Ta3Co8Sn (R3m)

Ta3Co8Sn was built from Ta3Fe8Sn (R3m; itself a constructed crystal) by replacing Fe by Co.

PBEsol: plane-wave DFT (VASP), gave the structure
PET-OMat-S: machine-learned potential, relaxed for itself
r2SCAN: meta-GGA DFT (VASP), at the PBEsol geometry

Computing times, on virtual CPUs of a shared AMD EPYC server
Method | k-points | One run
PBEsol (VASP) | 7×7×7 | not given
r2SCAN (VASP) | 7×7×7 | not given
PET-OMat-S | n/a | under 1 s on 1 CPU
PBEsol+DMFT (w2dynamics) | 8×8×8 | 16 min on 16 CPUs
One run is the wall time to compute the 12-atom cell from scratch, at fixed geometry with those k-points, plus any analysis of its bands, orbitals and charges, which differs between methods. DMFT's k-points and times are for primitive cells, which can have fewer atoms, and one run covers its bands and all the iterations of its loop.

The density of states is a broadened average over interpolated bands, and can be 20% or more from the value at the Fermi level itself. The spins were started parallel, and another order may lie lower.

The crystal is trigonal, R3m (No. 160, hexagonal axes), with a = 4.712 Å, c = 23.115 Å. Its sites are Co 3a (0, 0, 0.3106), 3a (0, 0, 0.8110), 9b (0.0016, 0.5008, 0.0631), 9b (0.3309, 0.1655, 0.2258); Sn 3a (0, 0, 0.6249); Ta 3a (0, 0, 0.9994), 3a (0, 0, 0.1224), 3a (0, 0, 0.4985).

Property | PBEsol | PET-OMat-S | r2SCAN
Formation energy (eV/atom) | −0.201 | −0.160 | n/a
Spin moment per atom (μB) | 0.21 | n/a | 0.91
Volume per atom (Å³) | 12.34 | 12.82 | n/a
Density of states within 0.4 eV of E_F (states/eV per atom) | 1.35 | n/a | 0.99

It has no band gap in PBEsol, and the states at the Fermi level are mainly Co d. Dynamical mean-field theory (PBEsol+DMFT in w2dynamics; U = 7.3 eV and J = 0.88 eV on Co d) describes the paramagnet at 600 K. Such results depend on U and J. The paramagnet is a Fermi liquid. It has a mass enhancement of 1.4 and no large unscreened d moment.

At 0 K, PET-OMat-S finds it unstable, with imaginary vibration at the zone centre (down to 38i cm⁻¹).